Relaxed structures from a DFT study of the aqueous cleavage of the Si-N bond of SiF2-NH in the ring SiF2NH(SiH2NH)2 (a cluster model of silicon nitride) by OH⁻; 3 further explicit waters

They can include metastable forms and fragments. Learned potentials proposed many of the starting structures.

The reactants' complex (2 F, 14 H, 3 N, 4 O and 3 Si atoms, charge -1, singlet), relaxed in B3LYP-D4 in a continuum of water:
26
pbc="F F F"
F 0.647 1.862 -1.158
Si 0 1.251 0.217
F -1.524 1.791 0
N 0.678 2.106 1.528
Si 1.466 1.466 2.932
N 1.405 -0.249 2.831
Si 0.728 -1.286 1.603
N 0.108 -0.385 0.316
O 0.942 -1.562 -2.031
O -2.238 -1.555 -0.55
O -0.025 0.444 -3.629
O -2.701 -0.135 -2.917
H 0.625 3.126 1.49
H 0.798 1.969 4.167
H 2.871 1.958 3.011
H 1.837 -0.736 3.62
H -0.315 -2.153 2.235
H 1.788 -2.242 1.157
H 0.645 -1.14 -1.166
H 0.397 -2.359 -2.116
H -2.91 -1.382 0.127
H -1.401 -1.122 -0.201
H 0.352 -0.327 -3.133
H 0.187 1.196 -3.053
H -2.57 -0.634 -2.078
H -1.789 0.097 -3.202

The products' complex (2 F, 14 H, 3 N, 4 O and 3 Si atoms, charge -1, singlet), relaxed in B3LYP-D4 in a continuum of water:
26
pbc="F F F"
F -2.361 -0.129 -2.659
Si -1.061 0.435 -1.649
F 0.191 0.99 -0.601
N 0.073 -0.61 -2.442
Si 1.722 -0.86 -2.014
N 2.016 -1.583 -0.463
Si 1.863 -0.893 1.111
N 0.269 -0.869 1.813
O -1.909 -0.059 -0.264
O -1.306 2.022 -2.153
O -0.204 1.329 3.456
O -2.342 1.9 1.69
H -0.3 -1.206 -3.178
H 2.274 -1.796 -3.029
H 2.491 0.407 -2.051
H 1.991 -2.605 -0.476
H 2.677 -1.691 2.063
H 2.384 0.49 1.044
H -0.491 -0.623 1.169
H -2.019 2.102 -2.802
H 0.531 1.949 3.336
H -2.751 -0.492 -0.464
H 0.048 0.525 2.916
H 0.006 -1.717 2.317
H -1.61 1.767 2.331
H -2.183 1.219 0.999

An intermediate (2 F, 14 H, 3 N, 4 O and 3 Si atoms, charge -1, singlet), relaxed in B3LYP-D4 in a continuum of water:
26
pbc="F F F"
F 0.333 0.233 1.367
Si -1.145 0.306 0.344
F -2.561 0.284 -0.605
N -0.077 0.128 -1.053
Si 1.386 1.075 -1.074
N 1.153 2.592 -0.268
Si 0.015 2.988 0.986
N -1.361 1.95 0.878
O 0.651 -2.589 -1.179
O -1.738 -1.028 1.188
O 1.681 -2.19 1.426
O -1.964 -3.328 -0.411
H -0.592 0.199 -1.932
H 1.744 1.331 -2.495
H 2.509 0.303 -0.483
H 1.888 3.285 -0.427
H 0.658 2.927 2.326
H -0.44 4.393 0.798
H -2.013 -2.544 0.179
H 1.271 -1.305 1.491
H -1.147 -1.328 1.893
H 1.435 -2.475 0.522
H 0.424 -1.616 -1.196
H -2.198 2.402 0.512
H 1.155 -2.756 -1.989
H -1.068 -3.239 -0.799

An intermediate (2 F, 14 H, 3 N, 4 O and 3 Si atoms, charge -1, singlet), relaxed in B3LYP-D4 in a continuum of water:
26
pbc="F F F"
F 1.847 2.549 1.462
Si 1.124 1.18 0.749
F 2.592 0.418 0.757
N 0.676 2.101 -0.652
Si -0.232 1.917 -2.106
N 0.102 0.334 -2.718
Si 0.95 -0.849 -1.816
N 0.474 -0.522 -0.127
O 0.165 0.926 2.054
O -2.509 -0.603 0.143
O 0.756 -2.607 2.013
O -1.352 -1.142 2.389
H 0.99 3.068 -0.545
H 0.193 2.994 -3.037
H -1.701 2.064 -1.917
H -0.4 0.024 -3.551
H 2.424 -0.755 -1.869
H 0.521 -2.204 -2.227
H -0.562 -0.536 -0.091
H -0.437 0.109 2.172
H -2.172 -0.803 1.083
H -2.776 0.328 0.16
H 0.764 -1.285 0.509
H 0.477 -3.475 1.688
H -1.809 -1.12 3.241
H -0.106 -2.113 2.235
